Relaxed structures from a DFT study of these cases:
- HfCl4 adsorbed on α-cristobalite SiO2(101) with 4.9 single silanols per nm²
- the reaction O-H* + HfCl4 → O-HfCl3* + HCl on α-cristobalite SiO2(101) with 4.9 single silanols per nm²

They can include metastable forms and reference structures, such as a clean host or a free molecule. Learned potentials proposed many of the starting structures, and made any amorphous part.

A slab (Cl4H16HfO64Si32), relaxed in r2SCAN+rVV10 with the first 40 atoms held:
117
Lattice="12.8567 0 0 -2.0524 12.6918 0 0 0 27.5" pbc="T T F"
H 7.08 2.814 6
H 3.353 5.987 6
H -0.375 9.16 6
H 8.755 12.333 6
H 1.73 0.184 6.474
H 10.859 3.357 6.474
H 7.132 6.53 6.474
H 3.405 9.703 6.474
O 5.86 1.102 7.332
O 2.133 4.275 7.332
O 11.262 7.448 7.332
O 7.535 10.621 7.332
Si 6.589 2.542 7.355
Si 2.862 5.715 7.355
Si -0.866 8.888 7.355
Si 8.264 12.061 7.355
Si 2.254 0.294 7.843
O 9.266 0.518 7.774
Si 11.383 3.467 7.843
O 5.539 3.691 7.774
Si 7.656 6.64 7.843
O 1.812 6.864 7.774
Si 3.929 9.813 7.843
O 10.942 10.037 7.774
O 0 2.816 7.898
O 9.129 5.989 7.898
O 5.402 9.162 7.898
O 1.675 12.335 7.898
Si 5.232 0.017 8.345
O 2.383 1.84 8.29
Si 1.505 3.19 8.345
O 11.512 5.013 8.29
Si 10.634 6.363 8.345
O 7.785 8.186 8.29
Si 6.907 9.536 8.345
O 4.058 11.358 8.29
O 7.806 2.577 8.414
O 4.078 5.75 8.414
O 0.351 8.923 8.414
O 9.48 12.096 8.414
Si 9.099 1.721 8.843
Si 5.375 4.894 8.844
O 10.41 2.664 8.871
O 6.68 5.846 8.863
Si 1.651 8.065 8.855
O 2.953 9.024 8.862
Si 10.778 11.237 8.858
O -0.773 12.19 8.864
O 5.275 0.651 9.826
O 1.551 3.795 9.843
O 10.691 6.99 9.828
O 6.93 10.185 9.825
O 8.847 1.16 10.349
O 5.158 4.302 10.324
O 1.479 7.498 10.355
O 10.566 10.684 10.361
O 1.775 11.666 11.239
Si 4.606 0.386 11.262
O 0.182 2.102 11.295
Si 0.944 3.531 11.315
O 9.28 5.315 11.256
Si 10.08 6.721 11.295
O 5.539 8.488 11.254
Si 6.342 9.883 11.291
O 3.62 1.596 11.632
O 9.045 7.908 11.64
O -0.081 4.724 11.667
O 5.33 11.097 11.693
Si 9.466 1.376 11.819
Si 5.729 4.498 11.824
O 10.9 0.677 11.923
O 7.197 3.835 11.929
Si 1.993 7.682 11.883
Si 11.091 10.825 11.889
O -0.282 10.212 12.023
O 3.471 7.061 12.07
O 5.874 6.058 12.206
O 9.58 2.906 12.284
Si 8.698 4.27 12.34
O 2.108 9.248 12.281
O 5.799 0.365 12.371
Si 12.413 1.067 12.367
O 2.105 3.528 12.442
O 11.249 6.72 12.404
Si 5.013 7.417 12.366
O 7.518 9.906 12.383
Si 1.245 10.604 12.357
O -1.665 12.374 12.352
Si 5.099 12.295 12.714
Si 3.459 2.724 12.796
O 4.712 3.741 12.816
Si -0.285 5.867 12.807
O 0.964 6.895 12.837
Si 8.814 9.026 12.789
O 8.432 0.619 12.88
O 10.101 10 12.858
O 12.477 1.827 13.797
O 8.805 4.982 13.791
O 5.181 8.053 13.846
O 1.495 11.23 13.837
H 1.111 12.087 14.054
O 3.338 1.98 14.231
H 6.074 8.106 14.21
O 8.44 8.318 14.199
H -0.436 4.239 14.326
O -0.482 5.198 14.261
O 5.115 11.829 14.31
H 8.831 7.457 14.384
H 12.027 1.421 14.547
H 8.929 4.411 14.561
H 4.359 11.38 14.709
H 4.114 2.055 14.799
Cl 6.645 2.168 15.005
Cl 8.324 11.959 14.95
Hf 8.502 0.674 15.367
Cl 9.902 2.54 15.798
Cl 5.819 12.542 17.424

A slab (Cl4H16HfO64Si32), relaxed in r2SCAN+rVV10 with the first 40 atoms held:
117
Lattice="12.8567 0 0 -2.0524 12.6918 0 0 0 27.5" pbc="T T F"
H 7.08 2.814 6
H 3.353 5.987 6
H -0.375 9.16 6
H 8.755 12.333 6
H 1.73 0.184 6.474
H 10.859 3.357 6.474
H 7.132 6.53 6.474
H 3.405 9.703 6.474
O 5.86 1.102 7.332
O 2.133 4.275 7.332
O 11.262 7.448 7.332
O 7.535 10.621 7.332
Si 6.589 2.542 7.355
Si 2.862 5.715 7.355
Si -0.866 8.888 7.355
Si 8.264 12.061 7.355
Si 2.254 0.294 7.843
O 9.266 0.518 7.774
Si 11.383 3.467 7.843
O 5.539 3.691 7.774
Si 7.656 6.64 7.843
O 1.812 6.864 7.774
Si 3.929 9.813 7.843
O 10.942 10.037 7.774
O 0 2.816 7.898
O 9.129 5.989 7.898
O 5.402 9.162 7.898
O 1.675 12.335 7.898
Si 5.232 0.017 8.345
O 2.383 1.84 8.29
Si 1.505 3.19 8.345
O 11.512 5.013 8.29
Si 10.634 6.363 8.345
O 7.785 8.186 8.29
Si 6.907 9.536 8.345
O 4.058 11.358 8.29
O 7.806 2.577 8.414
O 4.078 5.75 8.414
O 0.351 8.923 8.414
O 9.48 12.096 8.414
Si 9.107 1.719 8.854
O 10.408 2.674 8.865
Si 5.379 4.895 8.856
O 6.682 5.848 8.862
Si 1.649 8.066 8.853
O 2.953 9.02 8.864
Si 10.775 11.236 8.851
O -0.775 12.189 8.865
O 5.229 0.629 9.841
O 1.528 3.818 9.83
O 10.658 7.004 9.823
O 6.96 10.193 9.812
O 10.536 10.652 10.336
O 8.921 1.149 10.357
O 5.2 4.36 10.371
O 1.454 7.501 10.354
O 9.249 5.301 11.237
O 5.498 8.484 11.159
Si 6.282 9.899 11.234
Si 4.572 0.397 11.297
O 0.107 2.13 11.255
Si 0.871 3.558 11.278
Si 10.003 6.736 11.268
O 1.689 11.701 11.293
O -0.156 4.759 11.616
O 8.962 7.92 11.614
O 5.234 11.085 11.566
O 3.617 1.641 11.665
Si 9.414 1.336 11.891
Si 5.682 4.566 11.907
Si 1.933 7.697 11.89
Si 11.044 10.821 11.863
O -0.349 10.167 12.022
O 10.886 0.73 12.123
O 7.152 3.95 12.14
O 3.419 7.108 12.104
O 9.5 2.89 12.305
O 5.796 6.128 12.319
Si 4.958 7.504 12.34
O 2.039 9.257 12.301
O -1.662 12.38 12.258
O 5.767 0.36 12.394
Si 12.439 1.08 12.383
O 2.029 3.592 12.405
Si 8.704 4.292 12.391
O 11.171 6.77 12.386
O 7.418 9.919 12.379
Si 1.161 10.615 12.381
Si 5.05 12.221 12.696
O 8.369 0.509 12.823
Si 3.371 2.779 12.796
Si -0.376 5.895 12.752
O 0.906 6.88 12.834
Si 8.732 9.049 12.756
O 10.005 10.043 12.831
O 4.633 3.787 12.854
O 5.155 8.322 13.75
O 8.933 4.998 13.841
O 1.305 11.316 13.831
O -0.198 1.744 13.851
H 4.877 10.385 13.982
O 4.851 11.356 14.112
H 0.684 1.652 14.235
O 3.036 2.132 14.243
H 9.828 4.939 14.201
O -0.741 5.2 14.178
H 6.023 8.236 14.17
O 8.362 8.341 14.171
H 8.721 7.465 14.346
H -0.299 4.377 14.408
H 1.626 10.8 14.581
H 3.727 1.635 14.696
Cl 6.192 1.279 15.481
Cl 3.121 10.087 16.273
Hf 4.687 11.849 16.348
Cl 6.909 11.175 16.397
Cl 4.412 12.388 18.586

A slab (Cl4H16HfO64Si32), relaxed in r2SCAN+rVV10 with the first 40 atoms held:
117
Lattice="12.8567 0 0 -2.0524 12.6918 0 0 0 27.5" pbc="T T F"
H 7.08 2.814 6
H 3.353 5.987 6
H -0.375 9.16 6
H 8.755 12.333 6
H 1.73 0.184 6.474
H 10.859 3.357 6.474
H 7.132 6.53 6.474
H 3.405 9.703 6.474
O 5.86 1.102 7.332
O 2.133 4.275 7.332
O 11.262 7.448 7.332
O 7.535 10.621 7.332
Si 6.589 2.542 7.355
Si 2.862 5.715 7.355
Si -0.866 8.888 7.355
Si 8.264 12.061 7.355
Si 2.254 0.294 7.843
O 9.266 0.518 7.774
Si 11.383 3.467 7.843
O 5.539 3.691 7.774
Si 7.656 6.64 7.843
O 1.812 6.864 7.774
Si 3.929 9.813 7.843
O 10.942 10.037 7.774
O 0 2.816 7.898
O 9.129 5.989 7.898
O 5.402 9.162 7.898
O 1.675 12.335 7.898
Si 5.232 0.017 8.345
O 2.383 1.84 8.29
Si 1.505 3.19 8.345
O 11.512 5.013 8.29
Si 10.634 6.363 8.345
O 7.785 8.186 8.29
Si 6.907 9.536 8.345
O 4.058 11.358 8.29
O 7.806 2.577 8.414
O 4.078 5.75 8.414
O 0.351 8.923 8.414
O 9.48 12.096 8.414
Si 9.107 1.722 8.856
O 10.41 2.675 8.863
Si 5.377 4.893 8.853
O 6.68 5.848 8.864
Si 1.646 8.063 8.851
O 2.952 9.016 8.865
Si 10.781 11.238 8.853
O -0.774 12.194 8.865
O 5.256 0.644 9.831
O 1.528 3.83 9.824
O 10.684 7.022 9.812
O 6.904 10.15 9.84
O 1.41 7.478 10.336
O 8.928 1.183 10.369
O 5.184 4.327 10.354
O 10.593 10.665 10.354
O 0.122 2.129 11.242
O 9.233 5.308 11.162
Si 10.012 6.726 11.236
Si 4.602 0.385 11.281
Si 0.877 3.563 11.27
O 5.421 8.527 11.29
Si 6.249 9.916 11.296
O 1.782 11.65 11.259
O 3.578 1.587 11.621
O -0.163 4.748 11.62
O 8.961 7.908 11.576
O 5.293 11.157 11.665
Si 9.415 1.388 11.903
Si 5.667 4.524 11.887
Si 1.921 7.647 11.862
Si 11.093 10.852 11.886
O 3.385 6.993 12.02
O 10.884 0.769 12.134
O 7.153 3.932 12.101
O -0.293 10.241 12.112
O 9.53 2.95 12.314
Si 8.692 4.326 12.341
O 5.774 6.084 12.297
O 2.072 9.207 12.255
O -1.673 12.406 12.298
O 5.76 0.416 12.408
Si 12.435 1.113 12.391
O 2.046 3.598 12.387
O 11.151 6.75 12.377
Si 4.895 7.44 12.378
O 7.445 9.881 12.392
Si 1.258 10.595 12.381
Si 8.781 9.051 12.697
Si 3.358 2.726 12.755
O 4.64 3.71 12.834
Si -0.392 5.881 12.758
O 0.883 6.871 12.831
O 10.048 10.029 12.82
Si 5.051 12.296 12.797
O 8.366 0.611 12.851
O -0.198 1.809 13.845
O 8.888 5.137 13.752
O 5.04 8.139 13.829
O 1.466 11.252 13.854
H 8.593 7.228 13.999
O 8.583 8.199 14.123
H 0.698 1.752 14.206
O 2.992 2.04 14.184
H 9.759 5.057 14.168
O -0.769 5.183 14.176
O 4.725 11.652 14.248
H 2.339 11.146 14.252
H 3.459 1.239 14.439
H -0.391 4.319 14.372
H 5.362 7.623 14.578
H 5.429 11.177 14.704
Cl 7.86 10.831 15.464
Cl 6.863 6.922 16.268
Cl 10.628 8.089 16.444
Hf 8.396 8.714 16.351
Cl 8.062 9.257 18.58

A slab (Cl4H16HfO64Si32), relaxed in r2SCAN+rVV10 with the first 40 atoms held:
117
Lattice="12.8567 0 0 -2.0524 12.6918 0 0 0 27.5" pbc="T T F"
H 7.08 2.814 6
H 3.353 5.987 6
H -0.375 9.16 6
H 8.755 12.333 6
H 1.73 0.184 6.474
H 10.859 3.357 6.474
H 7.132 6.53 6.474
H 3.405 9.703 6.474
O 5.86 1.102 7.332
O 2.133 4.275 7.332
O 11.262 7.448 7.332
O 7.535 10.621 7.332
Si 6.589 2.542 7.355
Si 2.862 5.715 7.355
Si -0.866 8.888 7.355
Si 8.264 12.061 7.355
Si 2.254 0.294 7.843
O 9.266 0.518 7.774
Si 11.383 3.467 7.843
O 5.539 3.691 7.774
Si 7.656 6.64 7.843
O 1.812 6.864 7.774
Si 3.929 9.813 7.843
O 10.942 10.037 7.774
O 0 2.816 7.898
O 9.129 5.989 7.898
O 5.402 9.162 7.898
O 1.675 12.335 7.898
Si 5.232 0.017 8.345
O 2.383 1.84 8.29
Si 1.505 3.19 8.345
O 11.512 5.013 8.29
Si 10.634 6.363 8.345
O 7.785 8.186 8.29
Si 6.907 9.536 8.345
O 4.058 11.358 8.29
O 7.806 2.577 8.414
O 4.078 5.75 8.414
O 0.351 8.923 8.414
O 9.48 12.096 8.414
Si 1.647 8.065 8.848
Si 10.782 11.24 8.849
Si 9.104 1.716 8.863
O 10.408 2.671 8.865
Si 5.377 4.894 8.859
O 6.682 5.845 8.863
O 2.953 9.018 8.866
O -0.773 12.195 8.864
O 5.221 0.664 9.823
O 1.518 3.834 9.82
O 10.642 6.992 9.829
O 6.987 10.174 9.821
O 1.414 7.499 10.341
O 10.614 10.661 10.347
O 8.913 1.145 10.37
O 5.174 4.36 10.372
O 0.071 2.16 11.238
O 5.549 8.437 11.152
Si 6.328 9.855 11.25
Si 4.585 0.408 11.278
Si 0.851 3.58 11.262
O 9.265 5.282 11.273
Si 10.003 6.727 11.285
O 1.743 11.68 11.257
O -0.162 4.785 11.611
O 8.965 7.913 11.637
O 5.266 11.034 11.573
O 3.595 1.604 11.69
Si 9.389 1.31 11.915
Si 5.656 4.546 11.911
Si 1.927 7.678 11.863
Si 11.065 10.873 11.885
O 3.405 7.055 12.014
O 10.876 0.732 12.138
O 7.13 3.935 12.108
O 2.068 9.249 12.247
O -0.32 10.253 12.168
O 5.794 0.342 12.345
O 9.452 2.86 12.347
Si 4.931 7.482 12.307
O -1.648 12.436 12.264
Si 12.421 1.122 12.384
O 2.021 3.6 12.371
Si 8.674 4.276 12.409
O 5.759 6.1 12.353
O 11.181 6.787 12.388
O 7.44 9.866 12.414
Si 1.231 10.613 12.354
Si 5.039 12.165 12.695
O 8.37 0.436 12.845
Si 3.336 2.768 12.801
Si -0.375 5.908 12.764
O 0.91 6.894 12.837
Si 8.79 9.042 12.797
O 10.012 10.101 12.818
O 4.618 3.748 12.857
O 5.094 8.373 13.665
O -0.211 1.799 13.844
O 1.534 11.309 13.841
O 8.834 4.983 13.862
H 4.926 10.307 13.948
O 4.661 11.25 14.065
H 0.683 1.762 14.212
O 2.926 2.141 14.236
H 9.719 4.999 14.248
O -0.729 5.208 14.184
H 8.399 7.474 14.345
O 8.698 8.384 14.261
H -0.305 4.375 14.411
H 4.486 8.216 14.407
H 0.752 11.504 14.382
H 3.639 1.782 14.79
Cl 5.654 1.081 15.316
Cl 2.852 9.042 15.565
Hf 3.122 11.444 15.726
Cl 1.029 11.892 16.724
Cl 4.542 11.285 17.537

A slab (Cl4H16HfO64Si32), relaxed in r2SCAN+rVV10 with the first 40 atoms held:
117
Lattice="12.8567 0 0 -2.0524 12.6918 0 0 0 27.5" pbc="T T F"
H 7.08 2.814 6
H 3.353 5.987 6
H -0.375 9.16 6
H 8.755 12.333 6
H 1.73 0.184 6.474
H 10.859 3.357 6.474
H 7.132 6.53 6.474
H 3.405 9.703 6.474
O 5.86 1.102 7.332
O 2.133 4.275 7.332
O 11.262 7.448 7.332
O 7.535 10.621 7.332
Si 6.589 2.542 7.355
Si 2.862 5.715 7.355
Si -0.866 8.888 7.355
Si 8.264 12.061 7.355
Si 2.254 0.294 7.843
O 9.266 0.518 7.774
Si 11.383 3.467 7.843
O 5.539 3.691 7.774
Si 7.656 6.64 7.843
O 1.812 6.864 7.774
Si 3.929 9.813 7.843
O 10.942 10.037 7.774
O 0 2.816 7.898
O 9.129 5.989 7.898
O 5.402 9.162 7.898
O 1.675 12.335 7.898
Si 5.232 0.017 8.345
O 2.383 1.84 8.29
Si 1.505 3.19 8.345
O 11.512 5.013 8.29
Si 10.634 6.363 8.345
O 7.785 8.186 8.29
Si 6.907 9.536 8.345
O 4.058 11.358 8.29
O 7.806 2.577 8.414
O 4.078 5.75 8.414
O 0.351 8.923 8.414
O 9.48 12.096 8.414
Si 9.099 1.719 8.844
Si 5.375 4.893 8.844
O 10.409 2.664 8.871
O 6.679 5.846 8.864
Si 1.652 8.065 8.855
O 2.953 9.024 8.862
Si 10.78 11.238 8.853
O -0.773 12.192 8.864
O 5.286 0.662 9.821
O 1.563 3.799 9.84
O 10.647 6.99 9.836
O 6.933 10.193 9.817
O 8.862 1.138 10.347
O 5.156 4.291 10.32
O 1.481 7.498 10.354
O 10.58 10.681 10.355
O 1.833 11.643 11.226
Si 4.636 0.377 11.26
O 0.194 2.105 11.283
Si 0.966 3.53 11.315
O 9.311 5.293 11.298
Si 10.089 6.711 11.331
O 5.596 8.461 11.257
Si 6.371 9.87 11.288
O 3.63 1.563 11.651
O -0.055 4.719 11.677
O 9.046 7.874 11.748
O 5.334 11.061 11.699
Si 9.494 1.342 11.815
Si 5.755 4.465 11.811
O 10.931 0.646 11.919
O 7.22 3.794 11.888
Si 2.025 7.669 11.874
Si -1.718 10.835 11.868
O 3.507 7.046 12.025
O -0.238 10.211 11.991
O 5.905 6.023 12.201
O 9.603 2.868 12.28
Si 5.047 7.383 12.35
O 2.149 9.232 12.283
Si 1.288 10.59 12.342
O -1.607 12.384 12.325
O 5.839 0.368 12.359
Si 12.443 1.06 12.352
O 2.132 3.515 12.434
Si 8.711 4.228 12.352
O 11.304 6.729 12.386
O 7.569 9.928 12.351
Si 5.122 12.27 12.707
Si 3.48 2.707 12.8
O 4.746 3.707 12.813
Si -0.249 5.869 12.812
O 1.015 6.882 12.845
Si 8.86 9.066 12.821
O 8.473 0.57 12.884
O 10.154 10.029 12.854
O 12.504 1.812 13.786
O 8.777 4.897 13.813
O 5.2 8.006 13.838
O 1.526 11.224 13.822
H 1.135 12.08 14.031
O 3.351 1.977 14.243
H 6.07 7.948 14.249
H -0.468 4.248 14.326
O -0.43 5.207 14.271
O 8.557 8.426 14.279
O 5.115 11.804 14.306
H 12.053 1.416 14.539
H 8.853 4.334 14.591
H 4.341 11.378 14.696
H 4.115 2.073 14.822
Cl 6.694 2.141 15.016
H 8.683 9.005 15.035
Cl 8.325 11.843 14.983
Hf 8.518 0.615 15.367
Cl 9.97 2.43 15.806
Cl 5.812 12.486 17.421

A slab (Cl4H16HfO64Si32), relaxed in r2SCAN+rVV10 with the first 40 atoms held:
117
Lattice="12.8567 0 0 -2.0524 12.6918 0 0 0 27.5" pbc="T T F"
H 7.08 2.814 6
H 3.353 5.987 6
H -0.375 9.16 6
H 8.755 12.333 6
H 1.73 0.184 6.474
H 10.859 3.357 6.474
H 7.132 6.53 6.474
H 3.405 9.703 6.474
O 5.86 1.102 7.332
O 2.133 4.275 7.332
O 11.262 7.448 7.332
O 7.535 10.621 7.332
Si 6.589 2.542 7.355
Si 2.862 5.715 7.355
Si -0.866 8.888 7.355
Si 8.264 12.061 7.355
Si 2.254 0.294 7.843
O 9.266 0.518 7.774
Si 11.383 3.467 7.843
O 5.539 3.691 7.774
Si 7.656 6.64 7.843
O 1.812 6.864 7.774
Si 3.929 9.813 7.843
O 10.942 10.037 7.774
O 0 2.816 7.898
O 9.129 5.989 7.898
O 5.402 9.162 7.898
O 1.675 12.335 7.898
Si 5.232 0.017 8.345
O 2.383 1.84 8.29
Si 1.505 3.19 8.345
O 11.512 5.013 8.29
Si 10.634 6.363 8.345
O 7.785 8.186 8.29
Si 6.907 9.536 8.345
O 4.058 11.358 8.29
O 7.806 2.577 8.414
O 4.078 5.75 8.414
O 0.351 8.923 8.414
O 9.48 12.096 8.414
Si 9.102 1.721 8.851
O 10.411 2.668 8.865
Si 5.379 4.893 8.852
O 6.681 5.85 8.864
Si 1.648 8.064 8.852
O 2.954 9.016 8.865
Si 10.781 11.239 8.853
O -0.774 12.194 8.866
O 5.26 0.655 9.824
O 1.532 3.793 9.842
O 10.695 7.018 9.813
O 6.917 10.153 9.838
O 1.422 7.491 10.344
O 8.87 1.175 10.353
O 5.198 4.325 10.351
O 10.59 10.678 10.36
O 9.296 5.258 11.16
Si 10.041 6.693 11.241
O 1.807 11.64 11.237
Si 4.616 0.382 11.275
O 0.132 2.128 11.324
Si 0.923 3.544 11.314
O 5.448 8.507 11.274
Si 6.271 9.898 11.294
O 3.583 1.568 11.636
O 8.966 7.852 11.59
O -0.103 4.745 11.653
O 5.305 11.125 11.677
Si 9.402 1.34 11.871
Si 5.698 4.518 11.879
Si 1.944 7.66 11.868
Si 11.095 10.836 11.891
O 10.865 0.674 11.993
O 3.407 7.001 12.02
O 7.187 3.924 12.077
O -0.28 10.245 12.089
O 9.552 2.893 12.311
Si 8.731 4.282 12.333
O 5.805 6.079 12.291
O 2.089 9.219 12.271
O 5.785 0.405 12.389
Si 12.379 1.074 12.385
O 2.096 3.564 12.423
O 11.182 6.734 12.379
Si 4.923 7.431 12.37
O 7.47 9.853 12.385
Si 1.268 10.605 12.368
O -1.702 12.379 12.364
Si 8.796 9.011 12.696
Si 3.419 2.699 12.794
O 4.678 3.715 12.829
Si -0.352 5.886 12.775
O 0.911 6.89 12.846
O 10.072 9.977 12.817
Si 5.055 12.271 12.799
O 8.385 0.569 12.857
O 8.927 5.086 13.749
O 12.49 1.804 13.836
O 5.081 8.139 13.818
O 1.441 11.297 13.831
H 8.598 7.202 14.011
O 8.597 8.173 14.131
O 3.265 2.018 14.249
H 9.805 5.021 14.154
O -0.728 5.204 14.202
H 2.32 11.256 14.229
O 4.701 11.633 14.245
H 3.181 1.06 14.292
H -0.268 4.394 14.446
H 12.346 1.274 14.623
H 5.387 7.619 14.571
H 5.366 11.093 14.683
Cl 7.943 10.831 15.45
Cl 6.892 6.947 16.309
Cl 10.681 8.056 16.421
Hf 8.458 8.71 16.352
Cl 8.166 9.289 18.579

A slab (H16O64Si32), relaxed in r2SCAN+rVV10 with the first 40 atoms held:
112
Lattice="12.8567 0 0 -2.0524 12.6918 0 0 0 27.5" pbc="T T F"
H 7.08 2.814 6
H 3.353 5.987 6
H -0.375 9.16 6
H 8.755 12.333 6
H 1.73 0.184 6.474
H 10.859 3.357 6.474
H 7.132 6.53 6.474
H 3.405 9.703 6.474
O 5.86 1.102 7.332
O 2.133 4.275 7.332
O 11.262 7.448 7.332
O 7.535 10.621 7.332
Si 6.589 2.542 7.355
Si 2.862 5.715 7.355
Si -0.866 8.888 7.355
Si 8.264 12.061 7.355
Si 2.254 0.294 7.843
O 9.266 0.518 7.774
Si 11.383 3.467 7.843
O 5.539 3.691 7.774
Si 7.656 6.64 7.843
O 1.812 6.864 7.774
Si 3.929 9.813 7.843
O 10.942 10.037 7.774
O 0 2.816 7.898
O 9.129 5.989 7.898
O 5.402 9.162 7.898
O 1.675 12.335 7.898
Si 5.232 0.017 8.345
O 2.383 1.84 8.29
Si 1.505 3.19 8.345
O 11.512 5.013 8.29
Si 10.634 6.363 8.345
O 7.785 8.186 8.29
Si 6.907 9.536 8.345
O 4.058 11.358 8.29
O 7.806 2.577 8.414
O 4.078 5.75 8.414
O 0.351 8.923 8.414
O 9.48 12.096 8.414
Si 9.105 1.719 8.854
O 10.407 2.675 8.864
Si 5.378 4.892 8.854
O 6.679 5.848 8.863
Si 1.651 8.065 8.854
O 2.952 9.021 8.863
Si 10.78 11.238 8.854
O -0.775 12.194 8.863
O 5.248 0.659 9.824
O 1.522 3.833 9.823
O 10.649 7.004 9.824
O 6.922 10.179 9.823
O 8.915 1.146 10.353
O 5.188 4.318 10.353
O 1.46 7.496 10.355
O 10.591 10.669 10.354
O 0.043 2.189 11.239
O 9.172 5.364 11.248
O 5.445 8.535 11.242
O 1.722 11.705 11.242
Si 4.565 0.427 11.261
Si 0.838 3.601 11.26
Si 9.967 6.775 11.264
Si 6.238 9.947 11.261
O 3.553 1.643 11.586
O -0.172 4.819 11.583
O 8.961 7.995 11.589
O 5.229 11.165 11.585
Si 9.374 1.368 11.891
Si 5.647 4.539 11.892
Si 1.919 7.714 11.895
Si 11.05 10.89 11.893
O 10.844 0.763 12.156
O 7.117 3.935 12.159
O 3.39 7.111 12.158
O -0.338 10.285 12.159
O 9.491 2.937 12.253
O 5.762 6.108 12.253
O 2.034 9.282 12.264
O -1.69 12.459 12.257
O 5.721 0.448 12.394
Si 12.392 1.146 12.381
O 1.993 3.62 12.392
Si 8.664 4.316 12.385
O 11.125 6.793 12.395
Si 4.939 7.489 12.382
O 7.395 9.968 12.393
Si 1.211 10.664 12.384
Si 3.318 2.758 12.741
Si -0.407 5.93 12.741
Si 8.721 9.11 12.742
Si 4.994 12.279 12.741
O 8.314 0.587 12.833
O 4.586 3.758 12.832
O 0.86 6.931 12.835
O 9.989 10.111 12.835
O -0.227 1.833 13.84
O 8.903 4.99 13.849
O 5.183 8.169 13.843
O 1.449 11.35 13.844
H 0.678 1.784 14.178
O 2.967 2.028 14.153
H 9.81 4.949 14.182
O -0.754 5.194 14.152
H 6.089 8.118 14.18
O 8.366 8.386 14.156
H 2.356 11.306 14.178
O 4.644 11.549 14.154
H 3.36 1.165 14.323
H -0.373 4.324 14.31
H 5.044 10.691 14.33
H 8.79 7.545 14.355

A slab (Cl3H15HfO64Si32), relaxed in r2SCAN+rVV10 with the first 40 atoms held:
115
Lattice="12.8567 0 0 -2.0524 12.6918 0 0 0 27.5" pbc="T T F"
H 7.08 2.814 6
H 3.353 5.987 6
H -0.375 9.16 6
H 8.755 12.333 6
H 1.73 0.184 6.474
H 10.859 3.357 6.474
H 7.132 6.53 6.474
H 3.405 9.703 6.474
O 5.86 1.102 7.332
O 2.133 4.275 7.332
O 11.262 7.448 7.332
O 7.535 10.621 7.332
Si 6.589 2.542 7.355
Si 2.862 5.715 7.355
Si -0.866 8.888 7.355
Si 8.264 12.061 7.355
Si 2.254 0.294 7.843
O 9.266 0.518 7.774
Si 11.383 3.467 7.843
O 5.539 3.691 7.774
Si 7.656 6.64 7.843
O 1.812 6.864 7.774
Si 3.929 9.813 7.843
O 10.942 10.037 7.774
O 0 2.816 7.898
O 9.129 5.989 7.898
O 5.402 9.162 7.898
O 1.675 12.335 7.898
Si 5.232 0.017 8.345
O 2.383 1.84 8.29
Si 1.505 3.19 8.345
O 11.512 5.013 8.29
Si 10.634 6.363 8.345
O 7.785 8.186 8.29
Si 6.907 9.536 8.345
O 4.058 11.358 8.29
O 7.806 2.577 8.414
O 4.078 5.75 8.414
O 0.351 8.923 8.414
O 9.48 12.096 8.414
Si 9.103 1.72 8.845
Si 5.38 4.893 8.847
O 10.409 2.67 8.864
O 6.68 5.849 8.865
Si 1.648 8.066 8.861
O 2.956 9.015 8.864
Si 10.775 11.239 8.852
O -0.772 12.188 8.866
O 5.291 0.653 9.826
O 1.559 3.784 9.848
O 10.674 7.006 9.822
O 6.91 10.154 9.837
O 8.872 1.144 10.332
O 5.2 4.295 10.337
O 1.438 7.529 10.372
O 10.532 10.693 10.351
O 0.088 2.089 11.219
O 9.248 5.298 11.203
O 1.866 11.558 11.154
Si 4.649 0.307 11.258
Si 0.898 3.487 11.288
Si 10.025 6.718 11.265
O 5.534 8.477 11.324
Si 6.302 9.901 11.31
O 3.559 1.455 11.618
O 8.999 7.903 11.635
O -0.095 4.699 11.651
O 5.287 11.1 11.684
Si 9.406 1.333 11.845
Si 5.709 4.492 11.86
Si 1.934 7.674 11.913
Si 11.063 10.837 11.872
O 10.859 0.651 11.993
O -0.308 10.222 11.963
O 7.184 3.886 12.091
O 3.411 7.053 12.066
O 9.581 2.893 12.233
Si 12.376 1.065 12.345
Si 8.732 4.263 12.344
O 5.777 6.04 12.276
Si 1.215 10.613 12.305
O -1.678 12.385 12.347
O 5.774 0.358 12.414
O 2.054 3.416 12.435
O 11.195 6.705 12.38
Si 4.944 7.423 12.412
O 2.019 9.221 12.387
O 7.5 9.929 12.394
Si 3.429 2.628 12.708
O 8.36 0.607 12.832
O 4.671 3.646 12.786
Si -0.353 5.841 12.772
Si 8.789 9.035 12.779
O 10.079 10.011 12.847
Si 5.082 12.244 12.807
O 0.915 6.838 12.852
O 1.304 11.488 13.67
O 12.507 1.85 13.764
O 8.935 4.951 13.806
O 5.021 8.008 13.911
O 3.403 1.879 14.205
H 9.833 4.914 14.166
O -0.715 5.121 14.186
O 8.464 8.34 14.206
O 4.916 11.516 14.237
H -0.402 4.216 14.302
H 8.71 7.417 14.325
H 5.855 8.34 14.256
H 0.027 1.371 14.515
H 4.004 2.331 14.82
H 4.859 12.059 15.029
Hf 1.376 12.425 15.332
Cl 1.289 0.367 16.084
Cl 5.34 0.915 16.184
Cl 1.655 10.594 16.719
